Relaxed crystal structures

Sr2Fe2O5 (I4/mmm), relaxed in r2SCAN+U:
{"group": "I4/mmm", "cell": {"a": 5.572, "c": 7.78}, "sites": [["Sr", "4c", 0, 0.5, 0], ["Fe", "4e", 0, 0, 0.2309], ["O", "2a", 0, 0, 0], ["O", "8f", 0.25, 0.25, 0.25]]}

KLaFe2O5 (P4/mmm), relaxed in r2SCAN+U:
{"group": "P4/mmm", "cell": {"a": 3.911, "c": 7.824}, "sites": [["K", "1a", 0, 0, 0], ["La", "1b", 0, 0, 0.5], ["Fe", "2h", 0.5, 0.5, 0.2356], ["O", "1c", 0.5, 0.5, 0], ["O", "4i", 0, 0.5, 0.3026]]}

CsLaFe2O5 (P21/c), relaxed in r2SCAN+U:
{"group": "P2_1/c", "cell": {"a": 8.021, "b": 5.926, "c": 5.835, "beta": 92.8}, "sites": [["Cs", "2d", 0.5, 0, 0.5], ["La", "2c", 0, 0, 0.5], ["Fe", "4e", 0.2681, 0.0514, 0.9752], ["O", "4e", 0.2077, 0.277, 0.7401], ["O", "4e", 0.1513, 0.8171, 0.8423], ["O", "2b", 0.5, 0, 0]]}

KBiFe2O5 (C2/c), relaxed in r2SCAN+U:
{"group": "C2/c", "cell": {"a": 17.474, "b": 5.871, "c": 5.723, "beta": 112.85}, "sites": [["K", "4c", 0.25, 0.25, 0], ["Bi", "4e", 0, 0.1849, 0.75], ["Fe", "8f", 0.1369, 0.3178, 0.3712], ["O", "8f", 0.114, 0.5547, 0.1338], ["O", "8f", 0.0754, 0.0748, 0.1694], ["O", "4d", 0.25, 0.25, 0.5]]}

KFe2SbO5 (C2/c), relaxed in r2SCAN+U:
{"group": "C2/c", "cell": {"a": 17.76, "b": 5.907, "c": 5.722, "beta": 114.14}, "sites": [["K", "4c", 0.25, 0.25, 0], ["Sb", "4e", 0, 0.1564, 0.75], ["Fe", "8f", 0.138, 0.323, 0.3659], ["O", "8f", 0.1193, 0.5509, 0.1291], ["O", "8f", 0.0706, 0.0741, 0.1706], ["O", "4d", 0.25, 0.25, 0.5]]}

KFe2InO5 (C2/c), relaxed in r2SCAN+U:
{"group": "C2/c", "cell": {"a": 15.64, "b": 5.855, "c": 5.509, "beta": 107.74}, "sites": [["K", "4c", 0.25, 0.25, 0], ["In", "4e", 0, 0.167, 0.75], ["Fe", "8f", 0.1271, 0.3167, 0.3847], ["O", "8f", 0.0975, 0.5918, 0.1822], ["O", "8f", 0.0791, 0.0986, 0.1375], ["O", "4d", 0.25, 0.25, 0.5]]}
